Relaxed structures from a DFT study of BuSH adsorbed on bare Si(100), with buckled dimers (p(2×2))

They can include metastable forms and reference structures, such as a clean host or a free molecule. Learned potentials proposed many of the starting structures, and made any amorphous part.

A slab (C4H26SSi56), relaxed in r2SCAN+rVV10 with the first 32 atoms held:
87
Lattice="10.8715 0 0 0 10.8715 0 0 0 30" pbc="T T F"
H 0.814 0.797 5.007
H 6.227 0.815 5
H 1.92 1.904 5.007
H 7.338 1.927 5
H 3.515 3.532 5.007
H 8.969 3.509 5
H 4.622 4.638 5.007
H 10.08 4.62 5
H 6.25 6.233 5.007
H 0.791 6.251 5
H 7.356 7.339 5.007
H 1.903 7.362 5
H 3.533 8.945 5
H 8.951 8.968 5.007
H 4.644 10.056 5
H 10.057 10.074 5.007
Si 0 0 5.929
Si 5.436 0 5.929
Si 2.718 2.718 5.929
Si 8.154 2.718 5.929
Si 0 5.436 5.929
Si 5.436 5.436 5.929
Si 2.718 8.154 5.929
Si 8.154 8.154 5.929
Si 4.077 1.359 7.287
Si 9.513 1.359 7.287
Si 1.359 4.077 7.287
Si 6.795 4.077 7.287
Si 4.077 6.795 7.287
Si 9.513 6.795 7.287
Si 1.359 9.513 7.287
Si 6.795 9.513 7.287
Si 8.144 0.012 8.643
Si 5.485 2.672 8.641
Si 10.828 2.764 8.641
Si 2.708 5.444 8.645
Si 8.159 5.43 8.646
Si 0.046 8.111 8.646
Si 5.391 8.197 8.643
Si 2.729 10.853 8.642
Si 1.34 1.375 9.892
Si 4.103 4.055 9.899
Si 6.761 6.81 9.914
Si 9.531 9.494 9.906
Si 6.82 1.339 10.099
Si 9.492 4.103 10.093
Si 1.382 6.776 10.1
Si 4.055 9.526 10.101
Si 10.865 0.013 11.228
Si 2.723 2.703 11.205
Si 5.414 5.443 11.244
Si 8.147 8.157 11.228
Si 5.432 0.001 11.497
Si 8.15 2.736 11.501
Si 0.002 5.436 11.502
Si 2.725 8.141 11.518
Si 1.401 3.92 12.697
Si 1.219 9.525 12.744
Si 9.66 1.388 12.762
Si 4.105 1.528 12.754
Si 6.636 4.081 12.757
Si 4.211 6.761 12.786
Si 9.509 6.949 12.753
Si 6.776 9.362 12.758
Si 2.054 0.706 13.46
Si 7.443 6.138 13.478
Si 8.821 10.209 13.477
Si 3.32 4.797 13.753
Si 0.486 2.282 14.177
Si 5.024 3.149 14.249
Si 5.875 7.705 14.218
Si 10.398 8.649 14.172
H 0.413 5.228 15.069
H 9.142 4.61 15.338
H 1.004 6.773 15.707
C 0.91 5.704 15.917
H 2.246 3.748 16.021
S 2.617 5.055 15.954
H 7.717 5.015 16.302
C 8.772 4.737 16.36
H 9.453 6.767 16.672
H 8.83 3.757 16.841
C 9.572 5.78 17.132
C 0.192 5.443 17.232
H 0.303 4.388 17.507
H 0.664 6.034 18.02
H 9.17 5.862 18.146

A slab (C4H26SSi56), relaxed in r2SCAN+rVV10 with the first 32 atoms held:
87
Lattice="10.8715 0 0 0 10.8715 0 0 0 30" pbc="T T F"
H 0.814 0.797 5.007
H 6.227 0.815 5
H 1.92 1.904 5.007
H 7.338 1.927 5
H 3.515 3.532 5.007
H 8.969 3.509 5
H 4.622 4.638 5.007
H 10.08 4.62 5
H 6.25 6.233 5.007
H 0.791 6.251 5
H 7.356 7.339 5.007
H 1.903 7.362 5
H 3.533 8.945 5
H 8.951 8.968 5.007
H 4.644 10.056 5
H 10.057 10.074 5.007
Si 0 0 5.929
Si 5.436 0 5.929
Si 2.718 2.718 5.929
Si 8.154 2.718 5.929
Si 0 5.436 5.929
Si 5.436 5.436 5.929
Si 2.718 8.154 5.929
Si 8.154 8.154 5.929
Si 4.077 1.359 7.287
Si 9.513 1.359 7.287
Si 1.359 4.077 7.287
Si 6.795 4.077 7.287
Si 4.077 6.795 7.287
Si 9.513 6.795 7.287
Si 1.359 9.513 7.287
Si 6.795 9.513 7.287
Si 8.145 0.01 8.647
Si 5.481 2.675 8.646
Si 10.823 2.764 8.639
Si 8.166 5.424 8.642
Si 2.708 5.45 8.645
Si 0.044 8.111 8.648
Si 5.387 8.2 8.639
Si 2.725 10.862 8.643
Si 1.332 1.382 9.896
Si 4.097 4.061 9.905
Si 6.772 6.816 9.891
Si 9.54 9.501 9.913
Si 6.823 1.343 10.102
Si 9.493 4.097 10.098
Si 1.378 6.771 10.104
Si 4.052 9.531 10.095
Si 0.008 0.005 11.239
Si 2.712 2.724 11.212
Si 5.444 5.441 11.228
Si 8.147 8.152 11.215
Si 5.429 0.005 11.492
Si 8.172 2.715 11.515
Si 0.009 5.418 11.511
Si 2.717 8.152 11.509
Si 4.04 1.51 12.704
Si 9.498 6.926 12.741
Si 6.79 9.37 12.736
Si 1.217 9.537 12.742
Si 9.701 1.382 12.786
Si 1.359 3.897 12.772
Si 6.647 4.068 12.763
Si 4.229 6.794 12.758
Si 3.419 4.724 13.472
Si 7.446 6.126 13.508
Si 8.843 10.204 13.456
Si 2.14 0.584 13.757
Si 10.39 8.618 14.143
Si 4.979 3.14 14.18
Si 5.878 7.727 14.209
Si 0.474 2.264 14.297
H 2.285 8.13 15.228
H 4.115 10.101 15.326
H 1.508 5.751 15.57
S 3.156 0.075 15.785
C 2.484 8.268 16.297
H 3.551 8.069 16.446
H 1.116 9.942 16.466
H 2.911 5.562 16.634
C 1.855 5.847 16.604
C 2.157 9.695 16.686
H 0.594 7.542 17.01
C 1.652 7.272 17.098
H 1.295 5.128 17.203
H 2.347 9.883 17.744
H 1.915 7.349 18.158

A slab (C4H26SSi56), relaxed in r2SCAN+rVV10 with the first 32 atoms held:
87
Lattice="10.8715 0 0 0 10.8715 0 0 0 30" pbc="T T F"
H 0.814 0.797 5.007
H 6.227 0.815 5
H 1.92 1.904 5.007
H 7.338 1.927 5
H 3.515 3.532 5.007
H 8.969 3.509 5
H 4.622 4.638 5.007
H 10.08 4.62 5
H 6.25 6.233 5.007
H 0.791 6.251 5
H 7.356 7.339 5.007
H 1.903 7.362 5
H 3.533 8.945 5
H 8.951 8.968 5.007
H 4.644 10.056 5
H 10.057 10.074 5.007
Si 0 0 5.929
Si 5.436 0 5.929
Si 2.718 2.718 5.929
Si 8.154 2.718 5.929
Si 0 5.436 5.929
Si 5.436 5.436 5.929
Si 2.718 8.154 5.929
Si 8.154 8.154 5.929
Si 4.077 1.359 7.287
Si 9.513 1.359 7.287
Si 1.359 4.077 7.287
Si 6.795 4.077 7.287
Si 4.077 6.795 7.287
Si 9.513 6.795 7.287
Si 1.359 9.513 7.287
Si 6.795 9.513 7.287
Si 8.145 0.011 8.643
Si 5.484 2.672 8.641
Si 10.828 2.763 8.64
Si 2.71 5.445 8.647
Si 8.164 5.427 8.644
Si 0.046 8.112 8.647
Si 5.389 8.195 8.641
Si 2.727 10.856 8.643
Si 1.342 1.382 9.898
Si 4.105 4.054 9.903
Si 6.766 6.81 9.902
Si 9.537 9.5 9.908
Si 6.819 1.336 10.097
Si 9.496 4.1 10.093
Si 1.382 6.776 10.102
Si 4.049 9.521 10.097
Si 10.869 0.019 11.238
Si 2.716 2.717 11.214
Si 5.431 5.441 11.236
Si 8.144 8.161 11.215
Si 8.154 2.73 11.498
Si 0.009 5.431 11.504
Si 2.721 8.142 11.525
Si 5.423 10.867 11.487
Si 4.08 1.503 12.741
Si 1.407 3.936 12.728
Si 9.49 6.931 12.732
Si 6.774 9.365 12.742
Si 9.669 1.4 12.771
Si 6.629 4.052 12.76
Si 4.229 6.758 12.77
Si 1.205 9.517 12.762
Si 2.032 0.7 13.488
Si 7.437 6.108 13.471
Si 8.811 10.222 13.464
Si 3.352 4.8 13.76
Si 10.353 8.638 14.145
Si 0.479 2.304 14.203
Si 5.013 3.108 14.233
Si 5.891 7.697 14.196
H 2.811 7.964 15.167
H 0.899 6.378 15.357
H 1.962 4.068 15.982
S 2.845 5.108 15.996
C 2.333 7.814 16.143
C 1.627 6.469 16.165
H 1.542 8.57 16.206
H 4.346 9.694 16.27
H 1.126 6.293 17.119
H 4.194 7.352 17.133
C 3.87 9.474 17.229
C 3.352 8.042 17.25
H 3.054 10.187 17.372
H 4.61 9.644 18.012
H 2.893 7.819 18.221

A slab (C4H26SSi56), relaxed in r2SCAN+rVV10 with the first 32 atoms held:
87
Lattice="10.8715 0 0 0 10.8715 0 0 0 30" pbc="T T F"
H 0.814 0.797 5.007
H 6.227 0.815 5
H 1.92 1.904 5.007
H 7.338 1.927 5
H 3.515 3.532 5.007
H 8.969 3.509 5
H 4.622 4.638 5.007
H 10.08 4.62 5
H 6.25 6.233 5.007
H 0.791 6.251 5
H 7.356 7.339 5.007
H 1.903 7.362 5
H 3.533 8.945 5
H 8.951 8.968 5.007
H 4.644 10.056 5
H 10.057 10.074 5.007
Si 0 0 5.929
Si 5.436 0 5.929
Si 2.718 2.718 5.929
Si 8.154 2.718 5.929
Si 0 5.436 5.929
Si 5.436 5.436 5.929
Si 2.718 8.154 5.929
Si 8.154 8.154 5.929
Si 4.077 1.359 7.287
Si 9.513 1.359 7.287
Si 1.359 4.077 7.287
Si 6.795 4.077 7.287
Si 4.077 6.795 7.287
Si 9.513 6.795 7.287
Si 1.359 9.513 7.287
Si 6.795 9.513 7.287
Si 8.146 0.009 8.644
Si 5.483 2.674 8.638
Si 10.827 2.763 8.648
Si 8.164 5.422 8.643
Si 2.704 5.45 8.642
Si 0.048 8.109 8.639
Si 5.389 8.198 8.646
Si 2.726 10.863 8.647
Si 1.33 1.373 9.914
Si 4.098 4.059 9.89
Si 6.774 6.81 9.902
Si 9.539 9.488 9.898
Si 6.818 1.343 10.094
Si 9.497 4.106 10.104
Si 1.379 6.779 10.1
Si 4.047 9.531 10.103
Si 2.724 2.722 11.214
Si 5.424 5.436 11.225
Si 8.16 8.143 11.212
Si 10.863 10.868 11.24
Si 8.156 2.724 11.503
Si 10.865 5.459 11.514
Si 2.697 8.162 11.52
Si 5.441 10.87 11.492
Si 9.651 1.339 12.739
Si 4.08 1.506 12.738
Si 1.377 3.95 12.742
Si 6.648 4.087 12.749
Si 6.831 9.359 12.694
Si 4.225 6.811 12.765
Si 9.518 6.978 12.784
Si 1.17 9.499 12.793
Si 2.021 0.681 13.462
Si 3.428 4.751 13.511
Si 7.457 6.154 13.475
Si 8.718 10.294 13.753
Si 0.472 2.269 14.15
Si 5.004 3.15 14.203
Si 5.895 7.741 14.183
Si 10.394 8.621 14.305
H 6.541 0.54 15.229
H 8.363 2.3 15.292
S 7.691 0.064 15.766
H 8.905 4.442 15.783
C 8.389 1.698 16.2
H 7.247 4.864 16.247
H 9.437 1.498 16.439
C 8.266 4.729 16.624
H 8.622 5.696 16.982
H 6.604 2.52 17.055
C 7.645 2.351 17.35
C 8.289 3.686 17.737
H 9.321 3.511 18.06
H 7.638 1.679 18.213
H 7.754 4.074 18.608

The free adsorbate (C4H10S), relaxed in r2SCAN+rVV10:
15
C4H10S
C -1.809 -0.414 -0.235
C -0.956 0.505 0.633
C 0.526 0.129 0.669
C 1.215 0.281 -0.679
S 3.008 -0.038 -0.633
H -1.533 -0.353 -1.288
H -1.698 -1.455 0.078
H -2.866 -0.155 -0.16
H -1.339 0.49 1.657
H -1.056 1.54 0.287
H 1.05 0.75 1.399
H 0.631 -0.907 1.01
H 1.135 1.311 -1.034
H 0.767 -0.358 -1.439
H 2.925 -1.327 -0.264
